Relaxed crystal structures

VMo2O6 (P42/mnm), relaxed in HSE06:
{"group": "P4_2/mnm", "cell": {"a": 4.72, "c": 8.609}, "sites": [["V", "2a", 0, 0, 0], ["Mo", "4e", 0, 0, 0.349], ["O", "4f", 0.2823, 0.2823, 0], ["O", "8j", 0.2882, 0.2882, 0.3299]]}
